Relaxed structures from a DFT study of O at the Σ7 (321)[-111] symmetric tilt grain boundary in fcc Rh

They can include metastable forms and reference structures, such as a clean host or a free molecule. Learned potentials proposed many of the starting structures, and made any amorphous part.

A slab (1 O and 143 Rh atoms, net moment 2.8 μB), relaxed in r2SCAN with the first 24 atoms held:
144
Lattice="8.7772 -4.1051 0 2.1943 8.2103 0 0 0 36.84" pbc="T T F"
Rh 3.808 -0.15 16.514
Rh 1.614 3.955 16.514
Rh 8.196 3.955 16.514
Rh 6.025 -1.67 17.04
Rh 3.83 2.435 17.04
Rh 10.413 2.435 17.04
Rh 8.342 -2.913 17.57
Rh 6.148 1.192 17.57
Rh 3.953 5.297 17.57
Rh 1.571 -0.426 17.893
Rh 8.153 -0.427 17.893
Rh 5.959 3.678 17.893
Rh 4.862 -0.426 18.942
Rh 2.667 3.678 18.942
Rh 9.25 3.678 18.942
Rh 2.856 1.192 19.265
Rh 9.439 1.192 19.265
Rh 7.245 5.297 19.265
Rh 9.316 -1.67 19.795
Rh 7.122 2.435 19.795
Rh 4.927 6.54 19.795
Rh 0.517 -0.15 20.321
Rh 7.099 -0.15 20.321
Rh 4.905 3.955 20.321
Rh 1.696 0.467 6.49
Rh 8.279 0.467 6.49
Rh 6.084 4.572 6.49
Rh 3.846 -1.025 6.949
Rh 1.652 3.08 6.949
Rh 8.234 3.08 6.949
Rh 6.037 -2.503 7.413
Rh 3.843 1.603 7.413
Rh 1.648 5.708 7.413
Rh 6.042 0.14 7.867
Rh 3.847 4.245 7.867
Rh 10.43 4.245 7.867
Rh 8.214 -1.348 8.343
Rh 6.019 2.757 8.343
Rh 3.825 6.862 8.343
Rh 1.635 1.313 8.909
Rh 8.218 1.313 8.909
Rh 6.024 5.418 8.909
Rh 3.849 -0.137 9.417
Rh 1.654 3.968 9.417
Rh 8.237 3.968 9.417
Rh 6.047 -1.597 9.92
Rh 3.853 2.508 9.92
Rh 10.436 2.508 9.92
Rh 8.237 -3.061 10.415
Rh 6.043 1.044 10.415
Rh 3.849 5.149 10.415
Rh 1.642 -0.428 10.938
Rh 8.225 -0.428 10.937
Rh 6.03 3.677 10.937
Rh 1.642 2.211 11.423
Rh 8.225 2.211 11.423
Rh 6.03 6.316 11.423
Rh 3.842 0.739 11.918
Rh 1.647 4.844 11.918
Rh 8.23 4.844 11.918
Rh 6.029 -0.746 12.453
Rh 3.834 3.359 12.452
Rh 10.417 3.359 12.453
Rh 8.234 -2.212 12.943
Rh 6.04 1.893 12.943
Rh 3.845 5.998 12.944
Rh 1.652 0.436 13.452
Rh 8.234 0.436 13.452
Rh 6.04 4.541 13.452
Rh 3.846 -1.023 13.972
Rh 1.652 3.082 13.972
Rh 8.234 3.082 13.972
Rh 6.037 -2.489 14.482
Rh 3.843 1.617 14.482
Rh 1.649 5.722 14.482
Rh 6.024 0.14 15.004
Rh 3.83 4.246 15.003
Rh 10.412 4.246 15.003
Rh 8.221 -1.332 15.465
Rh 6.027 2.773 15.465
Rh 3.832 6.878 15.466
Rh 1.653 1.333 15.986
Rh 8.236 1.333 15.987
Rh 6.041 5.438 15.987
Rh 7.138 -2.771 20.847
Rh 4.945 1.334 20.849
Rh 2.75 5.439 20.847
Rh 4.927 -1.33 21.366
Rh 2.737 2.777 21.369
Rh 9.32 2.776 21.366
Rh 2.732 0.143 21.831
Rh 9.316 0.143 21.831
Rh 7.119 4.25 21.834
Rh 0.553 1.619 22.348
Rh 7.135 1.621 22.351
Rh 4.939 5.722 22.36
Rh 7.138 -1.022 22.858
Rh 4.941 3.084 22.864
Rh 2.744 7.183 22.872
Rh 4.943 0.443 23.384
Rh 2.748 4.54 23.39
Rh 9.33 4.541 23.38
Rh 4.939 -2.208 23.889
Rh 2.749 1.899 23.895
Rh 9.325 1.888 23.891
Rh 2.734 -0.729 24.376
Rh 9.323 -0.743 24.383
Rh 7.121 3.357 24.381
Rh 0.551 0.742 24.918
Rh 7.133 0.736 24.911
Rh 4.939 4.852 24.922
Rh 7.132 -1.896 25.401
Rh 4.933 2.208 25.422
Rh 2.743 6.323 25.402
Rh 4.935 -0.443 25.886
Rh 2.746 3.688 25.911
Rh 9.324 3.674 25.889
Rh 2.756 1.029 26.417
Rh 9.347 1.047 26.428
Rh 7.137 5.144 26.412
Rh 9.344 -1.592 26.906
Rh 7.146 2.501 26.91
Rh 4.942 6.594 26.943
Rh 0.559 -0.146 27.418
Rh 7.115 -0.148 27.407
Rh 4.939 3.971 27.426
Rh 7.12 -2.794 27.91
Rh 4.922 1.323 27.931
Rh 2.735 5.408 27.986
Rh 4.9 -1.367 28.491
Rh 9.319 2.748 28.484
Rh 2.748 2.787 28.46
Rh 9.318 0.126 28.916
Rh 7.171 4.237 28.921
Rh 2.75 0.144 28.967
Rh 0.556 1.646 29.398
Rh 7.123 1.603 29.411
Rh 4.901 5.781 29.521
Rh 7.129 -1.026 29.875
Rh 2.728 7.285 29.858
Rh 4.975 3.021 29.99
Rh 4.992 0.456 30.326
Rh 9.369 4.603 30.334
O 4.686 4.574 30.949

A slab (1 O and 144 Rh atoms, net moment 2.3 μB), relaxed in r2SCAN with the first 24 atoms held:
145
Lattice="8.7772 -4.1051 0 2.1943 8.2103 0 0 0 36.84" pbc="T T F"
Rh 3.808 -0.15 16.514
Rh 1.614 3.955 16.514
Rh 8.196 3.955 16.514
Rh 6.025 -1.67 17.04
Rh 3.83 2.435 17.04
Rh 10.413 2.435 17.04
Rh 8.342 -2.913 17.57
Rh 6.148 1.192 17.57
Rh 3.953 5.297 17.57
Rh 1.571 -0.426 17.893
Rh 8.153 -0.427 17.893
Rh 5.959 3.678 17.893
Rh 4.862 -0.426 18.942
Rh 2.667 3.678 18.942
Rh 9.25 3.678 18.942
Rh 2.856 1.192 19.265
Rh 9.439 1.192 19.265
Rh 7.245 5.297 19.265
Rh 9.316 -1.67 19.795
Rh 7.122 2.435 19.795
Rh 4.927 6.54 19.795
Rh 0.517 -0.15 20.321
Rh 7.099 -0.15 20.321
Rh 4.905 3.955 20.321
O 9.28 1.958 5.769
Rh 8.238 0.449 6.494
Rh 1.702 0.458 6.496
Rh 6.062 4.6 6.501
Rh 8.201 3.166 6.854
Rh 3.854 -1.014 6.959
Rh 1.658 3.032 6.955
Rh 1.7 5.721 7.333
Rh 6.041 -2.481 7.408
Rh 3.854 1.595 7.415
Rh 6.05 0.153 7.871
Rh 3.834 4.254 7.854
Rh 10.445 4.286 7.896
Rh 8.222 -1.335 8.343
Rh 3.826 6.862 8.345
Rh 6.027 2.761 8.354
Rh 1.637 1.316 8.922
Rh 8.203 1.307 8.944
Rh 6.028 5.416 8.92
Rh 3.845 -0.141 9.424
Rh 1.651 3.981 9.401
Rh 8.248 3.958 9.39
Rh 6.049 -1.599 9.915
Rh 3.854 2.513 9.915
Rh 10.431 2.5 9.899
Rh 8.236 -3.075 10.437
Rh 6.038 1.046 10.419
Rh 3.846 5.15 10.415
Rh 1.643 -0.431 10.938
Rh 8.227 -0.432 10.939
Rh 6.032 3.681 10.939
Rh 1.646 2.212 11.427
Rh 8.227 2.218 11.423
Rh 6.031 6.316 11.425
Rh 3.845 0.741 11.917
Rh 1.649 4.845 11.914
Rh 8.229 4.846 11.919
Rh 6.029 -0.745 12.453
Rh 3.834 3.36 12.453
Rh 10.418 3.359 12.455
Rh 8.234 -2.21 12.943
Rh 6.04 1.894 12.945
Rh 3.846 5.997 12.945
Rh 1.651 0.438 13.452
Rh 8.234 0.437 13.45
Rh 6.04 4.54 13.453
Rh 3.846 -1.022 13.971
Rh 1.652 3.084 13.972
Rh 8.235 3.081 13.972
Rh 6.038 -2.489 14.481
Rh 3.844 1.617 14.483
Rh 1.649 5.724 14.478
Rh 6.025 0.141 15.005
Rh 3.828 4.247 15.005
Rh 10.412 4.245 15.006
Rh 8.222 -1.331 15.466
Rh 6.027 2.774 15.466
Rh 3.833 6.88 15.465
Rh 1.654 1.333 15.986
Rh 8.237 1.332 15.986
Rh 6.041 5.439 15.986
Rh 7.139 -2.773 20.848
Rh 4.944 1.333 20.848
Rh 2.75 5.438 20.848
Rh 4.93 -1.332 21.369
Rh 2.735 2.773 21.369
Rh 9.318 2.773 21.369
Rh 2.732 0.14 21.832
Rh 9.315 0.141 21.832
Rh 7.121 4.246 21.831
Rh 0.552 1.616 22.353
Rh 7.135 1.617 22.353
Rh 4.94 5.722 22.353
Rh 7.138 -1.023 22.863
Rh 4.943 3.082 22.863
Rh 2.749 7.187 22.863
Rh 4.943 0.436 23.382
Rh 2.749 4.541 23.383
Rh 9.332 4.541 23.382
Rh 4.943 -2.212 23.891
Rh 2.749 1.893 23.891
Rh 9.331 1.893 23.891
Rh 2.737 -0.746 24.382
Rh 9.32 -0.746 24.382
Rh 7.126 3.359 24.382
Rh 0.551 0.739 24.916
Rh 7.133 0.738 24.916
Rh 4.939 4.844 24.916
Rh 7.128 -1.894 25.412
Rh 4.934 2.211 25.412
Rh 2.739 6.316 25.412
Rh 4.934 -0.428 25.897
Rh 2.739 3.677 25.897
Rh 9.322 3.677 25.897
Rh 2.752 1.044 26.42
Rh 9.335 1.044 26.419
Rh 7.14 5.149 26.419
Rh 9.339 -1.598 26.914
Rh 7.144 2.508 26.914
Rh 4.95 6.613 26.914
Rh 0.558 -0.137 27.418
Rh 7.14 -0.137 27.418
Rh 4.946 3.968 27.418
Rh 7.121 -2.792 27.925
Rh 4.927 1.313 27.925
Rh 2.733 5.418 27.925
Rh 4.923 -1.349 28.491
Rh 2.728 2.756 28.491
Rh 9.311 2.757 28.491
Rh 2.751 0.14 28.968
Rh 9.334 0.14 28.968
Rh 7.139 4.245 28.968
Rh 0.552 1.602 29.421
Rh 7.135 1.603 29.421
Rh 4.94 5.708 29.421
Rh 7.138 -1.025 29.885
Rh 4.943 3.08 29.885
Rh 2.749 7.185 29.885
Rh 4.988 0.467 30.344
Rh 2.794 4.572 30.344
Rh 9.376 4.572 30.344
